Relaxed structures: I-4 Ni3P(110) on P63/mmc Ru(10-10)

2 cells of Ni3P(110) on 5 of Ru(10-10), with [1-1-1] along [2-423]; the film is strained by +5.0% and +1.6% in the plane and −2.7% along its normal. The learned potential PET-MAD placed the film on the substrate, for up to three pairs of terminations. DFT then relaxed up to 6 Å on each side of the interface, with the rest of the substrate held and the rest of the film rigid, and the same atoms of each slab alone.

The interface (48 Ni, 16 P and 50 Ru atoms), relaxed in r2SCAN+rVV10:
114
Lattice="-5.3983 4.2669 0 -2.6992 -8.5338 0 0 0 35.84" pbc="T T F"
Ru -5.397 -5.338 6.902
Ru -2.698 -5.338 6.902
Ru -5.397 -1.071 6.902
Ru -2.698 -1.071 6.902
Ru -5.397 3.196 6.902
Ru -6.746 -3.204 7.564
Ru -4.047 -3.204 7.564
Ru -1.348 -3.204 7.564
Ru -4.047 1.063 7.564
Ru -1.348 1.063 7.564
Ru -4.05 -5.335 9.087
Ru -6.749 -1.068 9.087
Ru -4.05 -1.068 9.087
Ru -1.35 -1.068 9.087
Ru -4.05 3.199 9.087
Ru -2.699 -7.469 9.857
Ru -5.399 -3.202 9.857
Ru -2.699 -3.202 9.857
Ru -5.399 1.065 9.857
Ru -2.699 1.065 9.857
Ru -5.399 -5.334 11.441
Ru -2.7 -5.334 11.441
Ru -5.399 -1.067 11.441
Ru -2.7 -1.067 11.441
Ru -5.399 3.2 11.441
Ru -4.048 -7.462 12.211
Ru -6.747 -3.205 12.213
Ru -4.053 -3.21 12.215
Ru -1.347 -3.202 12.207
Ru -4.048 1.066 12.198
Ru -4.037 -5.341 13.806
Ru -6.741 -1.079 13.779
Ru -4.053 -1.073 13.785
Ru -1.341 -1.063 13.775
Ru -4.064 3.199 13.793
Ru -5.414 -3.217 14.545
Ru -2.68 -3.203 14.518
Ru -5.401 1.066 14.539
Ru -2.712 1.065 14.545
Ru -2.668 -7.458 14.55
Ru -5.44 -1.085 16.022
Ru -2.675 -1.087 15.992
Ru -5.439 -5.327 16.099
Ru -2.7 -5.318 16.109
Ru -5.331 3.218 16.098
Ru -4.067 -7.446 16.751
Ru -4.045 -3.182 16.818
Ru -1.304 -3.11 16.82
Ru -4.049 0.913 16.853
Ru -6.782 -3.203 17.005
Ni -4.154 -5.448 18.36
Ni -4.002 2.889 18.406
Ni -5.389 -1.495 18.482
Ni -2.769 -1.516 18.485
Ni -1.998 -4.173 18.828
Ni -0.512 0.076 18.794
P -2.619 1.111 18.763
P -2.118 -6.336 19.004
P -0.671 -2.122 18.952
P -4.109 -3.24 19.069
Ni -4.68 0.569 19.484
Ni -6.152 -3.692 19.653
Ni -2.245 -0.203 20.469
Ni -5.444 -6.159 20.591
Ni -3.548 -4.603 20.626
Ni -4.096 -1.821 20.71
Ni -5.083 3.11 20.841
Ni -1.595 -2.816 20.919
Ni -6.442 -1.153 20.864
Ni -2.934 -7.13 20.956
Ni -4.488 0.47 21.904
Ni -5.774 -3.837 21.985
P -2.29 1.005 22.211
P -3.598 -3.255 22.251
P -7.114 -2.225 22.713
Ni -2.552 -1.244 22.739
P -5.788 2.061 22.699
Ni -3.923 -5.605 22.787
Ni -1.628 -4.2 23.067
Ni -5 -1.67 23.119
Ni -0.271 0.061 23.078
Ni -3.67 2.571 23.104
Ni -3.639 -3.475 24.391
Ni -2.289 0.792 24.391
Ni -6.277 -3.588 24.483
Ni -4.928 0.679 24.483
Ni -2.624 -6.028 24.765
P -4.907 -5.357 24.796
Ni -1.274 -1.762 24.765
P -3.558 -1.09 24.796
P -2.929 -8.235 25.305
P -1.579 -3.968 25.305
Ni -5.553 -1.504 25.637
Ni -4.203 2.763 25.637
Ni -4.333 -6.61 26.535
Ni -2.983 -2.343 26.535
Ni -4.831 -4.109 26.656
Ni -3.481 0.158 26.656
Ni -7.147 -3.214 26.922
Ni -5.797 1.053 26.922
Ni -2.326 -4.963 26.994
Ni -0.977 -0.696 26.994
Ni -5.307 -1.718 28.044
Ni -3.958 2.549 28.044
P -4.52 -5.484 28.482
P -3.17 -1.217 28.482
Ni -3.305 -3.517 28.736
Ni -1.956 0.75 28.736
P -7.966 -4.311 28.821
P -6.616 -0.044 28.821
Ni -5.867 -3.829 28.926
Ni -4.518 0.438 28.926
Ni -2.521 -6.285 28.961
Ni -1.171 -2.018 28.961

The strained slab of I-4 Ni3P(110) alone (48 Ni and 16 P atoms), relaxed in r2SCAN+rVV10:
64
Lattice="-5.3983 4.2669 0 -2.6992 -8.5338 0 0 0 24" pbc="T T F"
Ni -4.063 -5.754 6.827
Ni -5.383 -1.633 6.827
Ni -2.713 -1.486 6.827
Ni -4.033 2.634 6.827
P -4.033 -3.34 6.932
P -2.683 0.927 6.931
Ni -1.919 -4.044 7.03
Ni -0.569 0.223 7.029
P -2.024 -6.382 7.254
P -0.674 -2.115 7.255
Ni -6.054 -3.841 7.71
Ni -4.705 0.426 7.71
Ni -3.569 -4.504 8.775
Ni -2.22 -0.237 8.774
Ni -5.434 -6.201 8.867
Ni -4.083 -1.934 8.866
Ni -6.431 -1.141 9.081
Ni -5.082 3.126 9.081
Ni -2.924 -7.104 9.204
Ni -1.574 -2.837 9.205
Ni -5.815 -3.824 10.133
Ni -4.466 0.443 10.133
P -3.616 -3.272 10.465
P -2.268 0.995 10.465
P -7.111 -2.226 10.935
P -5.761 2.041 10.936
Ni -3.907 -5.553 10.992
Ni -2.557 -1.285 10.992
Ni -1.612 -4.227 11.309
Ni -4.996 -1.69 11.335
Ni -0.262 0.041 11.309
Ni -3.647 2.577 11.335
Ni -3.624 -3.485 12.615
Ni -2.275 0.782 12.615
Ni -6.263 -3.598 12.707
Ni -4.913 0.669 12.707
Ni -2.609 -6.038 12.989
P -4.893 -5.367 13.02
Ni -1.26 -1.772 12.989
P -3.543 -1.1 13.02
P -2.914 -8.245 13.529
P -1.565 -3.978 13.529
Ni -5.538 -1.514 13.861
Ni -4.189 2.753 13.861
Ni -4.318 -6.62 14.759
Ni -2.969 -2.353 14.759
Ni -4.816 -4.119 14.88
Ni -3.467 0.148 14.88
Ni -7.132 -3.224 15.145
Ni -5.783 1.043 15.145
Ni -2.312 -4.973 15.217
Ni -0.962 -0.706 15.217
Ni -5.293 -1.728 16.268
Ni -3.943 2.539 16.268
P -4.505 -5.494 16.706
P -3.156 -1.227 16.706
P -7.952 -4.321 17.045
Ni -3.291 -3.527 16.96
P -6.602 -0.054 17.045
Ni -1.941 0.74 16.96
Ni -5.853 -3.839 17.149
Ni -4.504 0.428 17.149
Ni -2.506 -6.295 17.185
Ni -1.157 -2.029 17.185
